Relaxed surfaces of Pd3S8 (R-3)

Miller indices refer to the conventional cell with roughly a = 8.5 Å, c = 9.9 Å. A slab's termination, or an adsorbate's site, needn't be the most stable one. Unless it was free, the lattice is the bulk crystal's, which may come from another functional.

A (10-11) slab with H added as an adsorbate (HPd12S32), relaxed in RPBE with the first 22 atoms held:
45
Lattice="5.8276 5.9832 0 -6.143 5.9832 0 0 0 24.4673" pbc="T T F"
S -1.042 5.077 5.618
S 4.943 5.077 5.618
S -2.806 8.068 5.604
S 3.18 8.068 5.604
Pd -0.364 2.759 6.223
Pd -3.352 5.759 6.225
Pd 2.634 5.759 6.225
Pd -0.522 8.743 6.223
S 0.374 0.406 6.647
S 2.012 3.404 6.557
S 0.217 6.389 6.647
S 1.855 9.387 6.557
S -0.871 3.342 8.864
S -2.77 6.313 8.904
S 3.215 6.313 8.904
S -1.029 9.325 8.864
Pd -0.394 5.74 9.48
Pd 5.591 5.74 9.48
S 0.241 2.156 10.096
S -4.004 5.168 10.056
S 1.982 5.168 10.056
S 0.083 8.139 10.096
S -1.042 5.039 11.845
S 4.916 5.06 11.858
S -2.959 8.018 11.949
S 3.041 8.021 11.963
Pd -0.4 2.639 12.512
Pd -3.51 5.626 12.479
Pd 2.502 5.623 12.51
Pd -0.577 8.611 12.492
S 0.24 0.259 13.044
S 0.092 6.229 13.038
S 1.799 9.238 13.047
S 1.985 3.251 13.084
S -1.055 3.095 14.947
S -1.211 9.054 14.934
S -2.911 6.03 14.957
S 2.988 6.038 15.004
Pd -0.525 5.473 15.458
Pd -0.805 11.452 15.454
H 1.7 9.747 15.763
S 1.717 4.904 16.095
S -0.147 7.799 16.133
S -0.135 1.791 16.193
S -4.282 5.055 16.194

A (10-11) slab with H added as an adsorbate (HPd12S32), relaxed in RPBE with the first 22 atoms held:
45
Lattice="5.8276 5.9832 0 -6.143 5.9832 0 0 0 24.4673" pbc="T T F"
S -1.042 5.077 5.618
S 4.943 5.077 5.618
S -2.806 8.068 5.604
S 3.18 8.068 5.604
Pd -0.364 2.759 6.223
Pd -3.352 5.759 6.225
Pd 2.634 5.759 6.225
Pd -0.522 8.743 6.223
S 0.374 0.406 6.647
S 2.012 3.404 6.557
S 0.217 6.389 6.647
S 1.855 9.387 6.557
S -0.871 3.342 8.864
S -2.77 6.313 8.904
S 3.215 6.313 8.904
S -1.029 9.325 8.864
Pd -0.394 5.74 9.48
Pd 5.591 5.74 9.48
S 0.241 2.156 10.096
S -4.004 5.168 10.056
S 1.982 5.168 10.056
S 0.083 8.139 10.096
S -1.184 11.019 11.845
S -1.049 5.052 11.861
S -2.86 7.947 12.02
S 3.027 8.027 11.951
Pd -0.461 2.601 12.516
Pd -3.49 5.585 12.518
Pd 2.52 5.683 12.505
Pd -0.518 8.622 12.526
S 1.972 3.282 12.93
S -5.883 6.209 13.055
S 0.081 6.219 13.073
S 1.834 9.228 13.102
H 2.19 3.145 14.296
S -1.065 3.042 14.959
S -2.992 6.01 15.013
S 3.017 6.043 14.984
S -1.168 9.044 14.969
Pd -0.567 5.435 15.433
Pd -0.705 11.442 15.452
S 1.726 4.845 16.003
S 0.003 1.781 16.134
S -4.279 4.906 16.11
S -0.176 7.745 16.162

A (10-11) slab with H added as an adsorbate (HPd12S32), relaxed in RPBE with the first 22 atoms held:
45
Lattice="5.8276 5.9832 0 -6.143 5.9832 0 0 0 24.4673" pbc="T T F"
S -0.021 1.828 5.833
S -0.179 7.812 5.833
S -4.269 4.945 5.927
S 1.717 4.945 5.927
Pd -0.551 5.502 6.538
Pd -0.709 11.485 6.538
S -1.04 3.098 7.036
S -2.985 6.072 7.007
S 3 6.072 7.007
S -1.197 9.082 7.036
S 0.253 0.26 8.897
S 1.991 3.269 8.94
S 0.096 6.243 8.897
S 1.833 9.252 8.94
Pd -0.394 2.668 9.496
Pd -3.466 5.659 9.496
Pd 2.52 5.659 9.496
Pd -0.552 8.651 9.496
S -1.042 5.076 10.096
S 4.944 5.076 10.096
S -2.937 8.05 10.053
S 3.048 8.05 10.053
S 0.266 2.214 11.945
S -4.064 5.212 11.999
S 2.032 5.258 12.011
S 0.071 8.228 11.952
Pd -0.323 5.806 12.476
Pd 5.548 5.815 12.473
S 3.297 6.399 13.102
S -1 9.477 13.139
S -0.662 3.509 13.193
S -2.694 6.298 13.185
H -2.733 5.425 14.231
S 1.222 1.767 17.577
S 2.785 4.746 17.569
S -3.203 4.75 17.568
S 1.064 7.75 17.574
Pd 0.48 4.068 18.038
Pd -2.593 7.062 18.042
Pd 3.393 7.06 18.037
Pd 0.318 10.051 18.037
S -0.109 0.386 18.503
S -1.824 3.389 18.504
S -0.265 6.37 18.503
S -1.985 9.375 18.517

A (10-11) slab with H added as an adsorbate (HPd12S32), relaxed in RPBE with the first 22 atoms held:
45
Lattice="5.8276 5.9832 0 -6.143 5.9832 0 0 0 24.4673" pbc="T T F"
S -0.021 1.828 5.833
S -0.179 7.812 5.833
S -4.269 4.945 5.927
S 1.717 4.945 5.927
Pd -0.551 5.502 6.538
Pd -0.709 11.485 6.538
S -1.04 3.098 7.036
S -2.985 6.072 7.007
S 3 6.072 7.007
S -1.197 9.082 7.036
S 0.253 0.26 8.897
S 1.991 3.269 8.94
S 0.096 6.243 8.897
S 1.833 9.252 8.94
Pd -0.394 2.668 9.496
Pd -3.466 5.659 9.496
Pd 2.52 5.659 9.496
Pd -0.552 8.651 9.496
S -1.042 5.076 10.096
S 4.944 5.076 10.096
S -2.937 8.05 10.053
S 3.048 8.05 10.053
S 0.249 2.239 11.955
S -3.962 5.256 11.993
S 2.026 5.255 11.994
S 0.089 8.221 11.953
Pd -0.399 5.816 12.454
Pd 5.585 5.815 12.454
S -0.792 3.507 13.142
S -2.673 6.375 13.079
S 3.312 6.372 13.083
S -0.954 9.488 13.14
S 0.07 0.744 17.519
S -0.06 6.721 17.539
S 1.522 9.692 17.515
S 1.562 3.817 17.559
Pd -0.684 3.056 18.014
Pd -3.733 5.993 17.965
Pd 2.265 6.072 18.001
Pd -0.755 9.044 17.979
S -3.084 8.334 18.169
S -1.386 5.361 18.479
S 4.607 5.373 18.466
S 2.867 8.361 18.485
H -3.234 8.445 19.518

A (10-11) slab with O added as an adsorbate (OPd12S32), relaxed in RPBE with the first 22 atoms held:
45
Lattice="5.8276 5.9832 0 -6.143 5.9832 0 0 0 24.4673" pbc="T T F"
S -1.042 5.077 5.618
S 4.943 5.077 5.618
S -2.806 8.068 5.604
S 3.18 8.068 5.604
Pd -0.364 2.759 6.223
Pd -3.352 5.759 6.225
Pd 2.634 5.759 6.225
Pd -0.522 8.743 6.223
S 0.374 0.406 6.647
S 2.012 3.404 6.557
S 0.217 6.389 6.647
S 1.855 9.387 6.557
S -0.871 3.342 8.864
S -2.77 6.313 8.904
S 3.215 6.313 8.904
S -1.029 9.325 8.864
Pd -0.394 5.74 9.48
Pd 5.591 5.74 9.48
S 0.241 2.156 10.096
S -4.004 5.168 10.056
S 1.982 5.168 10.056
S 0.083 8.139 10.096
S -1.045 5.052 11.837
S 4.892 5.062 11.888
S -2.976 8.014 11.941
S 3.032 8.037 11.942
Pd -0.411 2.649 12.509
Pd -3.515 5.63 12.493
Pd 2.489 5.639 12.499
Pd -0.567 8.614 12.487
S 0.087 6.239 13.039
S 0.217 0.254 13.093
S 1.971 3.247 13.075
S 1.799 9.236 13.056
S -2.915 6.078 14.911
S -1.14 9.077 14.938
S -1.057 3.101 14.97
S 2.94 6.054 14.96
Pd -0.544 5.491 15.43
Pd -0.647 11.502 15.429
S 1.682 4.907 16.031
S -0.129 7.794 16.126
S -0.047 1.843 16.187
S -4.271 5.003 16.244
O -4.121 5.638 17.588

A (10-11) slab with O added as an adsorbate (OPd12S32), relaxed in RPBE with the first 22 atoms held:
45
Lattice="5.8276 5.9832 0 -6.143 5.9832 0 0 0 24.4673" pbc="T T F"
S -1.042 5.077 5.618
S 4.943 5.077 5.618
S -2.806 8.068 5.604
S 3.18 8.068 5.604
Pd -0.364 2.759 6.223
Pd -3.352 5.759 6.225
Pd 2.634 5.759 6.225
Pd -0.522 8.743 6.223
S 0.374 0.406 6.647
S 2.012 3.404 6.557
S 0.217 6.389 6.647
S 1.855 9.387 6.557
S -0.871 3.342 8.864
S -2.77 6.313 8.904
S 3.215 6.313 8.904
S -1.029 9.325 8.864
Pd -0.394 5.74 9.48
Pd 5.591 5.74 9.48
S 0.241 2.156 10.096
S -4.004 5.168 10.056
S 1.982 5.168 10.056
S 0.083 8.139 10.096
S -1.059 5.042 11.859
S -2.951 8.011 11.944
S 3.038 8.027 11.938
S -1.214 11.022 11.902
Pd -0.4 2.624 12.492
Pd -3.478 5.628 12.518
Pd 2.503 5.63 12.493
Pd -0.56 8.604 12.499
S 0.089 6.23 13.047
S 0.239 0.245 13.115
S 1.987 3.243 13.066
S 1.834 9.23 13.077
S -1.037 3.106 14.948
S 2.971 6.077 14.948
S -1.224 8.984 14.926
S -3.003 6.046 15.001
Pd -0.758 11.483 15.435
Pd -0.554 5.482 15.476
S -4.317 4.924 16.041
S 1.73 4.955 16.076
S -0.174 7.753 16.132
S -0.424 1.737 16.477
O 0.871 2.097 17.124

A (10-11) slab with O added as an adsorbate (OPd12S32), relaxed in RPBE with the first 22 atoms held:
45
Lattice="5.8276 5.9832 0 -6.143 5.9832 0 0 0 24.4673" pbc="T T F"
S -1.042 5.077 5.618
S 4.943 5.077 5.618
S -2.806 8.068 5.604
S 3.18 8.068 5.604
Pd -0.364 2.759 6.223
Pd -3.352 5.759 6.225
Pd 2.634 5.759 6.225
Pd -0.522 8.743 6.223
S 0.374 0.406 6.647
S 2.012 3.404 6.557
S 0.217 6.389 6.647
S 1.855 9.387 6.557
S -0.871 3.342 8.864
S -2.77 6.313 8.904
S 3.215 6.313 8.904
S -1.029 9.325 8.864
Pd -0.394 5.74 9.48
Pd 5.591 5.74 9.48
S 0.241 2.156 10.096
S -4.004 5.168 10.056
S 1.982 5.168 10.056
S 0.083 8.139 10.096
S -1.052 5.04 11.867
S -1.196 11.037 11.906
S -2.947 8.007 11.987
S 3.047 8.025 11.981
Pd -0.386 2.635 12.532
Pd -3.484 5.627 12.534
Pd 2.501 5.618 12.51
Pd -0.568 8.622 12.517
S 0.11 6.244 13.028
S 1.99 3.252 13.102
S -5.873 6.229 13.106
S 1.815 9.239 13.086
S -1.051 3.117 14.954
S -2.825 6.057 15.046
S 2.945 6.053 14.991
S -1.234 9.039 14.978
Pd -0.495 5.505 15.48
Pd 5.122 5.458 15.61
S 1.705 4.92 16.128
S -0.236 1.791 16.233
S -0.117 7.825 16.157
S -3.605 4.706 16.353
O -5.032 5.125 16.776

A (10-11) slab with O added as an adsorbate (OPd12S32), relaxed in RPBE with the first 22 atoms held:
45
Lattice="5.8276 5.9832 0 -6.143 5.9832 0 0 0 24.4673" pbc="T T F"
S -0.021 1.828 5.833
S -0.179 7.812 5.833
S -4.269 4.945 5.927
S 1.717 4.945 5.927
Pd -0.551 5.502 6.538
Pd -0.709 11.485 6.538
S -1.04 3.098 7.036
S -2.985 6.072 7.007
S 3 6.072 7.007
S -1.197 9.082 7.036
S 0.253 0.26 8.897
S 1.991 3.269 8.94
S 0.096 6.243 8.897
S 1.833 9.252 8.94
Pd -0.394 2.668 9.496
Pd -3.466 5.659 9.496
Pd 2.52 5.659 9.496
Pd -0.552 8.651 9.496
S -1.042 5.076 10.096
S 4.944 5.076 10.096
S -2.937 8.05 10.053
S 3.048 8.05 10.053
S 0.245 2.238 11.963
S -3.955 5.255 11.999
S 2.028 5.253 12
S 0.085 8.222 11.963
Pd -0.4 5.812 12.459
Pd 5.587 5.812 12.457
S -2.666 6.372 13.084
S 3.318 6.367 13.086
S -0.79 3.505 13.154
S -0.945 9.492 13.154
S 0.633 1.356 17.486
S 2.283 4.409 17.587
S -3.807 4.398 17.683
S 0.614 7.349 17.71
Pd 0.017 3.716 18.116
Pd 2.911 6.717 18.06
Pd -0.237 9.626 18.137
Pd -3.41 6.739 18.289
S 5.176 5.989 18.515
S -2.364 3.066 18.6
S -2.607 9.05 18.662
S -0.208 5.853 19.072
O -1.661 6.263 19.394
